Relaxed structures from a DFT study of a vacancy of O next to a vacancy of O in ZrO2 (P21/c); on the O site with 4 Zr at a mean 2.21 Å and the O site with 4 Zr at a mean 2.21 Å

They can include metastable forms, forms that only their symmetry keeps from distorting, and reference structures, such as a clean host or a free molecule. Many lattices were held, and may come from another functional. Learned potentials proposed many of the starting structures, and made any amorphous part.

A supercell with the defect (94 O and 48 Zr atoms, charge -1, net moment 1 μB), relaxed in HSE06:
142
Lattice="-4.2917 -10.4497 -5.2508 4.2917 -10.4497 5.2508 -11.1685 5.2249 5.2802" pbc="T T T"
Zr -3.392 -10.226 -3.719
O -4.953 -9.106 -2.74
O -4.504 -11.796 -2.492
O -4.492 -6.568 -2.501
O -2.612 -14.768 -1.84
O -7.77 -9.572 -1.827
O -2.612 -9.541 -1.83
O -2.62 -4.321 -1.83
Zr -6.061 -10.68 -1.514
Zr -6.053 -5.449 -1.523
Zr -3.813 -13.288 -1.09
Zr -8.953 -8.058 -1.101
Zr -3.816 -8.06 -1.089
O -2.108 -17.388 -0.789
O -7.257 -12.169 -0.772
O -2.111 -12.152 -0.775
O -12.37 -6.966 -0.786
O -7.241 -6.943 -0.787
O -2.106 -6.934 -0.786
O -0.238 -19.628 -0.127
O -5.382 -14.409 -0.096
O -0.227 -14.398 -0.129
O -5.375 -9.189 -0.114
O -0.221 -9.176 -0.144
O -10.521 -9.147 -0.109
O -5.379 -3.961 -0.113
O -0.242 -3.947 -0.128
O -4.926 -11.726 0.138
O -4.915 -6.497 0.136
O -3.042 -13.973 0.784
O -8.196 -8.732 0.805
O -3.045 -8.737 0.798
O -13.371 -3.509 0.824
O -8.244 -3.484 0.824
O -3.047 -3.513 0.798
Zr -1.338 -18.065 1.099
Zr -6.493 -12.837 1.127
Zr -1.34 -12.837 1.099
Zr -11.638 -7.562 1.11
Zr -6.49 -7.608 1.119
Zr -1.335 -7.611 1.103
Zr -11.66 -2.392 1.14
Zr -6.518 -2.391 1.11
Zr -1.335 -2.394 1.101
Zr 0.908 -15.445 1.523
Zr -9.401 -10.209 1.545
Zr -4.25 -10.232 1.542
Zr 0.908 -10.222 1.516
Zr -9.443 -5.033 1.468
Zr -4.247 -5.002 1.538
Zr 0.914 -4.992 1.519
Zr -4.246 0.213 1.528
Zr -4.247 -15.452 1.556
O -2.541 -16.584 1.839
O -2.542 -11.357 1.849
O -7.684 -6.134 1.838
O -2.533 -6.121 1.847
O -2.533 -0.903 1.84
O -7.698 -11.349 1.853
O -12.9 -6.151 1.902
O -7.691 -0.894 1.861
O -0.649 -14.328 2.501
O -10.955 -9.112 2.532
O -5.809 -9.103 2.518
O -0.653 -9.106 2.493
O -10.967 -3.879 2.482
O -5.811 -3.885 2.513
O -0.657 -3.883 2.513
O -5.808 1.337 2.506
O -5.818 -14.326 2.561
O -0.204 -11.792 2.747
O -10.504 -6.574 2.728
O -5.355 -17.021 2.807
O -10.513 -11.796 2.771
O -5.367 -11.787 2.758
O -5.352 -6.566 2.765
O -0.209 -6.569 2.767
O -10.515 -1.338 2.783
O -5.362 -1.345 2.766
O -3.42 -14.747 3.386
O -8.625 -9.551 3.436
O -3.48 -9.551 3.426
O 1.671 -9.554 3.413
O -3.478 -4.327 3.432
O -8.631 0.893 3.428
O -8.638 -14.765 3.451
O -8.635 -4.324 3.454
Zr -12.072 -10.668 3.748
Zr -6.921 -10.691 3.745
Zr -1.776 -10.682 3.741
Zr -1.77 -5.453 3.744
Zr -12.075 -5.447 3.733
Zr -6.945 -5.439 3.729
Zr -6.916 -0.211 3.747
Zr -6.878 -15.867 3.821
Zr -12.076 -0.214 3.761
Zr -9.832 -13.292 4.17
Zr -4.683 -13.338 4.178
Zr 0.473 -13.281 4.159
Zr -9.829 -8.062 4.162
Zr -4.681 -8.06 4.167
Zr 0.474 -8.064 4.157
Zr -9.813 -2.844 4.156
Zr -4.679 -2.837 4.168
Zr -9.804 2.391 4.179
O -8.127 -12.167 4.485
O -2.953 -12.153 4.496
O 2.185 -12.162 4.462
O -8.12 -6.945 4.476
O -2.963 -6.949 4.469
O -8.115 -1.706 4.485
O -6.241 -9.197 5.146
O -1.084 -9.189 5.129
O -6.237 -3.951 5.145
O -5.801 -11.753 5.399
O -10.947 -11.71 5.403
O -0.621 -11.728 5.388
O -10.94 -6.491 5.386
O -5.793 -6.499 5.395
O -0.64 -6.498 5.404
O -10.946 -1.261 5.411
O -5.789 -1.253 5.395
O -10.943 3.96 5.402
O 1.245 -8.74 6.047
O -9.078 1.703 6.044
O -9.065 -8.731 6.061
O -3.916 -8.743 6.055
O -9.067 -3.501 6.071
O -3.911 -3.504 6.064
Zr -7.351 -7.613 6.372
Zr -2.217 -7.606 6.384
Zr -7.35 -2.39 6.374
Zr -5.114 -10.239 6.793
Zr -5.085 -5.011 6.811
O -8.553 -11.328 7.117
O -8.552 -6.123 7.108
O -3.395 -6.125 7.086
O -8.55 -0.899 7.114
O -6.668 -9.104 7.774
O -6.679 -3.884 7.775
O -6.22 -6.566 8.027
Zr -7.783 -5.448 9.002
